Relaxed structures from a DFT study of the aqueous cleavage of the Si-O bond of Si(OH)2F-OSiH3 (a cluster model of SiO2) by acid hydrolysis with H3O⁺; 3 further explicit waters

They can include metastable forms and fragments. Learned potentials proposed many of the starting structures.

The reactants' complex (1 F, 14 H, 7 O and 2 Si atoms, charge +1, singlet), relaxed in B3LYP-D4 in a continuum of water:
24
pbc="F F F"
O -1.639 -0.503 -1.25
Si -0.374 0.289 -1.87
O 0.077 1.592 -1.007
F -0.866 0.78 -3.318
O 0.929 -0.625 -2.109
Si 1.903 -1.894 -1.701
O -0.274 0.476 2.22
O -1.145 -1.738 1.132
O -1.636 2.351 0.978
O 1.901 1.093 1.064
H -1.527 -0.986 -0.394
H -0.576 1.98 -0.373
H 2.539 -2.401 -2.936
H 1.088 -2.956 -1.065
H 2.935 -1.419 -0.75
H 0.662 0.66 1.808
H -0.874 1.19 1.83
H -0.599 -0.41 1.852
H -1.897 -2.151 1.588
H -0.482 -2.442 1.031
H -2.582 2.191 0.822
H -1.581 3.242 1.362
H 1.495 1.312 0.196
H 2.523 0.368 0.89

The products' complex (1 F, 14 H, 7 O and 2 Si atoms, charge +1, singlet), relaxed in B3LYP-D4 in a continuum of water:
24
pbc="F F F"
O 1.47 1.158 -1.409
Si 2.117 1.195 0.086
O 2.403 -0.25 0.735
F 3.538 1.934 0.066
O 0.272 -1.805 0.459
Si -0.033 -2.594 -0.974
O -1.315 1.256 -1.821
O 1.06 2.133 0.915
O -1.551 1.617 0.662
O -1.801 -0.693 1.848
H 1.871 0.595 -2.091
H 1.644 -0.898 0.707
H 1.268 -2.667 -1.675
H -1.018 -1.838 -1.786
H -0.557 -3.958 -0.722
H -1.698 0.732 1.137
H -2.661 -1.128 1.723
H -0.334 1.188 -1.832
H 1.281 2.419 1.816
H -1.636 0.393 -2.129
H -0.606 1.884 0.853
H -1.558 1.435 -0.369
H -1.672 -0.648 2.811
H -0.486 -1.458 0.992

An intermediate (1 F, 14 H, 7 O and 2 Si atoms, charge +1, singlet), relaxed in B3LYP-D4 in a continuum of water:
24
pbc="F F F"
O -1.402 -2.714 1.579
Si -1.046 -1.41 0.631
O -1.559 0.123 1.094
F -2.347 -1.637 -0.422
O 0.114 -1.464 -0.529
Si 0.222 -1.403 -2.172
O 0.054 2.123 0.729
O 0.428 -1.164 1.859
O 2.219 0.703 1.132
O -0.271 2.843 -1.699
H -2.21 -3.184 1.326
H -2.423 0.374 0.729
H 1.662 -1.355 -2.514
H -0.449 -0.184 -2.688
H -0.396 -2.602 -2.787
H -0.619 1.378 0.902
H -0.045 2.411 -0.256
H 0.959 1.691 0.845
H 1.129 -0.497 1.615
H 0.208 -1.03 2.796
H 2.852 1.006 1.804
H 2.75 0.472 0.351
H -0.253 2.082 -2.303
H 0.424 3.44 -2.022

An intermediate (1 F, 14 H, 7 O and 2 Si atoms, charge +1, singlet), relaxed in B3LYP-D4 in a continuum of water:
24
pbc="F F F"
O -1.858 -1.982 -0.415
Si -0.305 -1.727 -0.931
O 0.031 -1.2 -2.464
F 0.017 -3.352 -1.255
O -0.617 0.112 -0.583
Si -0.341 1.437 -1.615
O -1.552 0.689 1.762
O 0.856 1.943 2.204
O 0.898 -1.628 0.243
O 2.321 0.337 0.996
H -2.123 -2.914 -0.392
H 0.329 -1.871 -3.095
H -1.238 1.367 -2.783
H -0.681 2.605 -0.773
H 1.081 1.47 -1.999
H -1.705 -0.093 2.318
H -2.393 1.177 1.758
H -1.018 0.318 0.328
H -0.062 1.59 2.115
H 0.843 2.819 1.785
H 1.358 -2.462 0.426
H 2.721 0.759 0.215
H 1.701 1.053 1.488
H 1.735 -0.448 0.668
